Computed properties of NaBaZr2O6 (P4/mmm)

This crystal was modelled from NaBaNb2O6 (P4/mmm; itself a constructed crystal) by replacing Nb by Zr.

Method
Structure relaxed by r2SCAN in a DFT program. Relaxed separately: the hybrid HSE06, PBEsol and the machine-learned potential SevenNet-0.

Computing times, on virtual CPUs of a shared AMD EPYC server
Method | k-points | One run
r2SCAN | 5×5×8 | 32 s on 1 CPU
PBEsol | 5×5×8 | 18 s on 1 CPU
r2SCAN+SOC | 5×5×8 | 61 s on 1 CPU
HSE06 | 5×5×8 | 38 s on 4 CPUs
SevenNet-0 | n/a | under 1 s on 1 CPU
One run is the wall time to compute the 10-atom cell from scratch, at fixed geometry with those k-points, plus any analysis of its bands, orbitals and charges, which differs between methods.

HSE06 tends to make a metal's bands too wide and its moments too large, so a GGA is often nearer to measurement. The density of states is a broadened average over interpolated bands, and can be 20% or more from the value at the Fermi level itself.

Properties
Property | r2SCAN | HSE06 | PBEsol | SevenNet-0
Formation energy (eV/atom) | −3.062 | −2.839 | −2.882 | −2.797
Volume per atom (Å³) | 14.60 | 14.47 | 14.40 | 15.12
Bulk modulus (GPa) | n/a | n/a | 151 | n/a
Density of states at E_F (states/eV per atom) | 0.57 | 0.44 | 0.59 | n/a
Shear modulus (GPa) | n/a | n/a | 70 | n/a
Debye temperature from elasticity (K) | n/a | n/a | 507 | n/a
Highest phonon at Γ (cm⁻¹) | n/a | 742 | 745 | 686

It has no band gap in r2SCAN, and the states at the Fermi level are mainly O p. It has none in HSE06 either.

Stability
At 0 K, PBEsol finds it unstable, with imaginary vibration at the zone centre (down to 55i cm⁻¹).

Structure
The crystal is tetragonal (P4/mmm). Its primitive cell in fractional coordinates:
a, b, c = 5.905, 5.905, 4.186 Å; α, β, γ = 90°, 90°, 90°
O 0 0.5 0
O 0.5 0 0
O 0.2555 0.2555 0.5
O 0.7445 0.7445 0.5
O 0.7445 0.2555 0.5
O 0.2555 0.7445 0.5
Na 0 0 0
Zr 0 0.5 0.5
Zr 0.5 0 0.5
Ba 0.5 0.5 0